Relaxed point defects in Mg2TeSe (R3m)

Each is one defect in a periodic cell, named by the atoms that it adds and removes. Nearby atoms may have rearranged, and its site needn't be the most stable one. Unless it was free, the lattice is the bulk crystal's, which may come from another functional.

In in place of one Mg atom (InMg23Se12Te12, charge -1), relaxed in r2SCAN+rVV10:
48
Lattice="-8.7358 2.5218 -7.1566 -2.1839 -8.8263 -7.1566 -10.9197 1.2609 7.1566" pbc="T T T"
Se -10.96 -6.331 -11.78
Mg -10.881 -3.86 -10.942
Te -6.522 -3.77 -8.268
Te -4.41 -7.576 -8.168
Te -15.292 -3.801 -8.2
Te -8.762 -0.037 -8.167
Te -10.927 -3.82 -8.14
Mg -17.573 -4.991 -7.224
Mg -8.675 -5.01 -7.063
Mg -4.36 -5.037 -7.137
Mg -10.938 -1.286 -7.091
Mg -6.538 -1.265 -7.135
Mg -13.151 -5.039 -7.019
In -10.86 -6.269 -4.597
Se -17.596 -5.002 -4.634
Se -4.225 -5.044 -4.571
Se -8.223 -4.75 -4.593
Se -19.679 -1.391 -4.632
Se -15.251 -1.243 -4.611
Se -6.476 -1.143 -4.569
Se -13.511 -4.897 -4.516
Se -10.916 -1.271 -4.529
Se -13.108 2.525 -4.528
Mg -17.426 -2.498 -3.883
Mg -15.49 -6.305 -3.802
Mg -6.379 -6.283 -3.803
Mg -13.145 -2.489 -3.786
Mg -4.38 -2.534 -3.828
Mg -8.628 -2.387 -3.803
Mg -15.278 1.205 -3.786
Mg -10.938 1.248 -3.805
Mg -6.597 1.329 -3.785
Te -10.942 -6.319 -1.358
Te -13.088 -2.502 -1.009
Te -8.753 -2.523 -1.044
Te -4.364 -2.524 -1.04
Te -15.259 1.257 -1.008
Te -10.892 1.274 -1.003
Te -6.584 1.27 -0.983
Mg -13.045 -7.536 -0.073
Mg -10.922 -3.903 -0.066
Mg -6.56 -3.79 -0.013
Mg -13.073 0.012 0.073
Mg -8.753 -0.049 0.136
Mg -4.397 -0.009 0.066
Se -8.808 -0.426 2.639
Se -13.122 -0.014 2.632
Mg -11.015 -1.438 3.356

In in place of one Mg atom (InMg47Se24Te24, charge +1), relaxed in r2SCAN+rVV10:
96
Lattice="4.3679 -12.609 -7.1566 8.7358 -10.0872 7.1566 -10.9197 -11.3481 0" pbc="T T T"
Se -2.182 -23.953 -4.557
Se -4.366 -20.17 -4.557
Se -0.003 -20.176 -4.567
Se -2.188 -16.392 -4.571
Se 2.176 -16.402 -4.555
Se 6.55 -16.397 -4.551
Se -0.017 -12.604 -4.558
Se 4.362 -12.605 -4.603
Se 2.172 -8.815 -4.553
Mg -4.335 -25.236 -3.824
Mg 0.01 -25.22 -3.822
Mg -6.557 -21.385 -3.824
Mg -2.177 -21.429 -3.817
Mg 2.177 -21.44 -3.823
Mg -0.018 -17.662 -3.816
Mg 4.361 -17.668 -3.819
Mg -4.37 -17.64 -3.817
Mg -2.204 -13.877 -3.819
Mg 2.136 -13.892 -3.831
Mg -0.02 -10.079 -3.819
Te 2.186 -28.997 -1.053
Te 6.553 -21.425 -1.055
Te -6.554 -13.872 -1.052
Te 2.19 -13.862 -1.062
Te 6.538 -13.863 -1.052
Te 4.357 -10.093 -1.054
Te -2.18 -6.304 -1.052
Te 0 -2.589 -1.05
Te -0.007 -25.222 -1.043
Te 4.37 -25.214 -1.05
Te -2.188 -21.435 -1.037
Te 2.179 -21.434 -1.04
Te 10.853 -21.392 -1.049
Te -4.375 -17.653 -1.037
Te 4.363 -17.653 -1.041
Te 8.726 -17.657 -1.044
Te -0.001 -17.649 -1.038
Te -2.184 -13.867 -1.041
Te -4.379 -10.079 -1.049
Te -0.012 -10.086 -1.042
Te 2.17 -6.302 -1.043
Mg 2.186 -26.464 0.022
Mg 6.542 -26.482 0.023
Mg -0.001 -22.699 0.015
Mg 4.364 -22.693 0.018
Mg -2.186 -18.909 0.017
Mg 2.179 -18.914 0.022
Mg 6.54 -18.91 0.031
Mg -4.358 -15.133 0.026
Mg 0.004 -15.126 0.017
Mg 4.36 -15.133 0.021
Mg 8.725 -15.124 0.016
Mg -2.193 -11.348 0.027
Mg 2.171 -11.347 0.021
Mg 6.546 -11.342 0.017
Mg -4.366 -7.563 0.03
Mg -0.006 -7.572 0.034
Mg 4.363 -7.568 0.017
Mg 0.002 -30.185 0.058
Mg 4.365 -30.199 0.052
Mg 8.673 -22.728 0.052
Mg -8.678 -15.159 0.06
Mg -6.504 -11.383 0.053
Mg -2.242 -3.814 0.055
Se 2.181 -26.478 2.587
Se -0.003 -22.697 2.591
Se 4.363 -22.695 2.584
Se -2.188 -18.909 2.592
Se 2.177 -18.914 2.593
Se 6.54 -18.911 2.592
Se -4.369 -15.129 2.59
Se 0.002 -15.126 2.582
Se 4.361 -15.128 2.585
Se 8.725 -15.125 2.587
Se -2.189 -11.347 2.589
Se 2.179 -11.349 2.584
Se 6.544 -11.345 2.591
Se -0.008 -7.57 2.594
Se 4.362 -7.567 2.588
Mg -0.003 -27.72 3.332
Mg -2.19 -23.952 3.268
Mg 2.189 -23.959 3.316
Mg -4.372 -20.171 3.268
Mg -0.006 -20.175 3.26
Mg 4.362 -20.179 3.322
Mg -6.541 -16.393 3.331
Mg -2.18 -16.378 3.314
Mg 2.177 -16.386 3.317
Mg 6.538 -16.392 3.319
Mg -0.006 -12.606 3.324
Mg 4.352 -12.612 3.315
Mg 2.172 -8.832 3.319
Te 0.055 -20.141 6.099
Te 2.188 -16.398 6.103
Te 4.367 -12.609 6.102
In -2.193 -21.434 7.074
